Relaxed point defects in Ba8ScHf3Ta4O24 (P3m1)

Each is one defect in a periodic cell, named by the atoms that it adds and removes. Nearby atoms may have rearranged, and its site needn't be the most stable one. Unless it was free, the lattice is the bulk crystal's, which may come from another functional.

One O vacancy (Ba24Hf9O71Sc3Ta12, net moment 3 μB), relaxed in r2SCAN:
119
Lattice="0 0 -19.0362 8.9063 5.142 -19.0362 8.9063 -5.142 19.0362" pbc="T T T"
O 7.514 4.336 -33.284
Ba 5.928 3.411 -31.162
O 8.904 3.45 -30.934
O 10.373 2.577 -28.546
O 7.423 4.281 -26.174
Ba 5.94 3.427 -23.764
O 8.906 3.488 -23.808
Ta 8.911 5.138 -22.529
Ba 2.971 1.713 -21.585
Ba 8.913 1.712 -21.588
Ba 14.848 1.709 -21.588
O 5.945 1.705 -21.446
O 11.893 1.705 -21.44
O 7.439 4.274 -21.44
Hf 5.939 3.423 -20.163
O 10.389 2.585 -19.061
O 7.384 2.568 -19.005
Sc 2.97 1.713 -17.937
Sc 8.918 1.715 -17.944
Sc 14.849 1.703 -17.944
O 7.461 0.78 -16.555
O 13.338 0.835 -16.604
O 16.348 0.817 -16.63
O 10.436 0.86 -16.63
O 8.915 3.458 -16.604
O 4.431 0.87 -16.548
Ta 5.949 -0.006 -15.665
Ta 11.867 0.004 -15.633
O 4.548 -0.806 -14.252
O 5.941 1.606 -14.252
Ba 2.982 1.706 -14.324
Ba 8.919 1.745 -14.328
Ba 14.823 1.688 -14.328
O 1.388 -0.777 -14.243
O 10.455 -0.77 -14.247
O 13.242 -0.813 -14.243
O 11.877 1.608 -14.248
Ta 5.96 -0.013 -12.992
Ta 11.861 0.004 -12.95
Ba 2.979 -1.697 -12.126
Ba 8.912 -1.717 -12.058
O 5.958 -1.719 -11.943
O 11.848 -1.683 -11.887
O 7.436 0.842 -11.943
O 13.34 0.848 -11.898
O 16.326 0.834 -11.888
O 4.423 0.874 -11.917
O 10.41 0.87 -11.888
Hf 2.97 1.714 -10.645
Hf 8.902 1.72 -10.644
Hf 14.836 1.714 -10.644
O 7.416 -2.558 -9.535
O 10.378 -2.564 -9.519
O 13.349 -2.561 -9.521
O 4.441 -2.549 -9.546
O 2.955 0.004 -9.521
Ba 5.928 0.006 -9.471
O 8.892 -0.001 -9.535
O 14.83 0.012 -9.51
O 7.397 2.571 -9.546
Ba 11.87 0.001 -9.448
Hf 2.963 -1.71 -8.345
Hf 8.9 -1.711 -8.342
Hf 14.838 -1.711 -8.345
O 1.483 -0.852 -7.129
O 4.451 -0.853 -7.139
O 7.414 -0.852 -7.139
O 13.355 -0.859 -7.129
O 10.382 -0.846 -7.133
O 5.933 1.714 -7.139
O 11.879 1.715 -7.138
Ba 8.905 1.716 -6.87
Ba 14.841 1.714 -6.87
Ta 5.934 0.002 -6.026
Ta 11.874 0.002 -6.019
Ta 17.81 0 -6.019
O 5.936 -1.652 -4.776
O 11.868 -1.651 -4.773
O 4.505 0.827 -4.77
O 7.367 0.828 -4.776
O 10.448 0.835 -4.766
O 13.307 0.828 -4.772
O 16.376 0.818 -4.766
Ba 2.971 -1.715 -4.728
Ba 8.908 -1.715 -4.732
Ta 5.94 -0.001 -3.499
Ta 11.881 -0.002 -3.493
O 8.909 -3.435 -2.416
O 1.494 -0.854 -2.424
O 4.465 -0.859 -2.41
O 7.423 -0.858 -2.425
O 10.398 -0.856 -2.416
O 13.362 -0.867 -2.424
Hf 2.974 -1.713 -1.127
Hf 8.908 -1.715 -1.142
Ba 0.005 -0.004 -0.054
Ba 5.942 -0.003 -0.077
Ba 11.881 -0.003 -0.054
O 7.43 -2.559 -0.015
O 10.369 -2.559 0.001
O 13.367 -2.564 -0.007
O 4.437 -2.537 0.031
O 2.967 -0.01 -0.007
O 8.9 -0.013 -0.015
O 14.831 -0.005 -0.025
O 10.346 -4.292 2.42
Ba 8.939 -1.733 2.417
O 11.859 -1.672 2.42
Ba 2.963 -1.708 2.501
O 6.023 -1.709 2.482
Ba 14.836 -1.712 2.501
Ta 8.899 -5.137 3.403
O 8.864 -3.527 4.789
Ta 8.896 -5.132 6.086
O 10.351 -4.277 7.149
Ba 8.903 -5.138 9.589
O 8.892 -3.426 11.903
Ba 11.872 -3.426 12.161
O 10.333 -4.311 14.263
